Relaxed structures: Pm-3m CuAu3(100) on Fm-3m MnSe(100)

2 cells of CuAu3(100) on 1 of MnSe(100), with [010] along [011]; the film is strained by −4.5% and −4.6% in the plane and +6.6% along its normal. The learned potential PET-MAD placed the film on the substrate, for up to three pairs of terminations. DFT then relaxed up to 6 Å on each side of the interface, with the rest of the substrate held and the rest of the film rigid, and the same atoms of each slab alone.

The interface (18 Au, 6 Cu, 18 Mn and 18 Se atoms), relaxed in r2SCAN+rVV10:
60
Lattice="3.8196 0 0 0 7.63 0 0 0 50.4" pbc="T T F"
Se 1.908 1.881 7.635
Se 1.908 5.695 7.636
Mn 3.817 3.79 7.859
Mn 3.817 7.606 7.859
Mn 1.91 1.881 10.386
Mn 1.91 5.696 10.387
Se 0 3.786 10.495
Se 0 7.6 10.496
Se 1.91 1.88 13.203
Mn 0 3.788 13.203
Se 1.91 5.695 13.203
Mn 0 7.603 13.203
Mn 1.91 1.885 15.902
Se 0 3.792 15.902
Mn 1.91 5.7 15.902
Se 0 7.607 15.902
Se 1.91 1.889 18.601
Mn 0 3.797 18.601
Se 1.91 5.704 18.601
Mn 0 7.612 18.601
Mn 1.91 1.894 21.3
Se 0 3.801 21.3
Mn 1.91 5.709 21.3
Se 0 7.616 21.3
Se 1.91 1.898 23.999
Mn 0 3.806 23.999
Se 1.91 5.713 23.999
Mn 0 7.621 23.999
Se 0 3.802 26.726
Se 0 7.617 26.726
Mn 1.91 1.888 26.753
Mn 1.91 5.703 26.752
Mn 0.003 0.007 29.423
Mn 0.004 3.823 29.422
Se 1.913 1.909 29.474
Se 1.912 5.724 29.472
Cu 1.89 1.955 32.026
Cu 1.89 5.769 32.026
Au 3.8 0.045 32.073
Au 3.8 3.866 32.072
Au 1.889 0.055 34.228
Au 3.799 1.962 34.222
Au 1.889 3.87 34.227
Au 3.798 5.777 34.23
Cu 1.888 1.964 36.344
Au 3.797 0.06 36.403
Au 3.797 3.871 36.403
Cu 1.888 5.779 36.35
Au 1.888 0.054 38.532
Au 3.798 1.962 38.53
Au 1.888 3.869 38.532
Au 3.798 5.777 38.53
Au 3.799 0.054 40.649
Au 3.799 3.869 40.649
Cu 1.888 1.962 40.681
Cu 1.888 5.777 40.681
Au 1.888 0.047 42.782
Au 3.798 1.955 42.785
Au 1.888 3.862 42.782
Au 3.798 5.77 42.785

The strained slab of Pm-3m CuAu3(100) alone (18 Au and 6 Cu atoms), relaxed in r2SCAN+rVV10:
24
Lattice="3.8196 0 0 0 7.63 0 0 0 24" pbc="T T F"
Au 3.799 0.053 6.679
Au 3.799 3.873 6.68
Cu 1.889 1.963 6.856
Cu 1.889 5.778 6.856
Au 1.889 0.056 8.842
Au 3.799 1.964 8.838
Au 1.889 3.871 8.842
Au 3.799 5.779 8.844
Au 3.799 0.06 10.986
Cu 1.889 1.966 10.979
Au 3.799 3.872 10.986
Cu 1.889 5.781 10.982
Au 1.889 0.059 13.113
Au 3.799 1.966 13.111
Au 1.889 3.874 13.113
Au 3.799 5.781 13.111
Au 3.8 0.059 15.23
Au 3.8 3.873 15.23
Cu 1.889 1.967 15.262
Cu 1.889 5.782 15.262
Au 1.89 0.052 17.363
Au 3.799 1.96 17.366
Au 1.89 3.867 17.363
Au 3.799 5.775 17.366

The interface (18 Au, 6 Cu, 18 Mn and 18 Se atoms), relaxed in r2SCAN+rVV10:
60
Lattice="3.8196 0 0 0 7.63 0 0 0 50.4" pbc="T T F"
Se 1.908 1.881 7.564
Se 1.908 5.695 7.565
Mn 3.817 3.79 7.788
Mn 3.817 7.606 7.788
Mn 1.91 1.881 10.316
Mn 1.91 5.696 10.317
Se 0 3.786 10.425
Se 0 7.6 10.425
Se 1.91 1.88 13.132
Mn 0 3.788 13.132
Se 1.91 5.695 13.132
Mn 0 7.603 13.132
Mn 1.91 1.885 15.831
Se 0 3.792 15.831
Mn 1.91 5.7 15.831
Se 0 7.607 15.831
Se 1.91 1.889 18.53
Mn 0 3.797 18.53
Se 1.91 5.704 18.53
Mn 0 7.612 18.53
Mn 1.91 1.894 21.229
Se 0 3.801 21.229
Mn 1.91 5.709 21.229
Se 0 7.616 21.229
Se 1.91 1.898 23.929
Mn 0 3.806 23.929
Se 1.91 5.713 23.929
Mn 0 7.621 23.929
Mn 1.916 1.899 26.644
Mn 1.916 5.713 26.642
Se 0.007 3.806 26.663
Se 0.007 7.621 26.663
Se 1.913 1.91 29.321
Se 1.913 5.724 29.319
Mn 3.819 0.011 29.442
Mn 3.819 3.826 29.443
Au 2.798 0.918 32.062
Au 0.878 2.835 32.075
Au 2.798 4.733 32.062
Au 0.878 6.65 32.071
Au 0.928 0.96 34.212
Cu 2.838 2.87 34.176
Au 0.928 4.777 34.211
Cu 2.838 6.685 34.176
Au 2.845 0.966 36.35
Au 2.845 4.78 36.35
Au 0.938 2.871 36.352
Au 0.938 6.686 36.353
Au 0.949 0.975 38.479
Cu 2.858 2.883 38.5
Au 0.949 4.79 38.479
Cu 2.858 6.698 38.5
Au 2.859 0.973 40.626
Au 0.95 2.88 40.624
Au 2.859 4.788 40.626
Au 0.95 6.695 40.624
Cu 2.862 2.88 42.621
Cu 2.862 6.694 42.621
Au 0.951 0.97 42.837
Au 0.951 4.785 42.837

The strained slab of Pm-3m CuAu3(100) alone (18 Au and 6 Cu atoms), relaxed in r2SCAN+rVV10:
24
Lattice="3.8196 0 0 0 7.63 0 0 0 24" pbc="T T F"
Au 2.838 0.953 6.653
Au 0.928 2.86 6.653
Au 2.838 4.768 6.653
Au 0.928 6.675 6.652
Cu 2.838 2.862 8.702
Cu 2.838 6.677 8.701
Au 0.928 0.954 8.759
Au 0.928 4.77 8.759
Au 2.839 0.957 10.889
Au 0.929 2.864 10.889
Au 2.839 4.772 10.889
Au 0.929 6.679 10.889
Au 0.93 0.959 13.008
Cu 2.839 2.868 13.029
Au 0.93 4.774 13.008
Cu 2.839 6.683 13.029
Au 2.84 0.957 15.156
Au 0.931 2.865 15.153
Au 2.84 4.772 15.156
Au 0.931 6.68 15.153
Cu 2.843 2.864 17.15
Cu 2.843 6.679 17.15
Au 0.932 0.955 17.366
Au 0.932 4.77 17.366
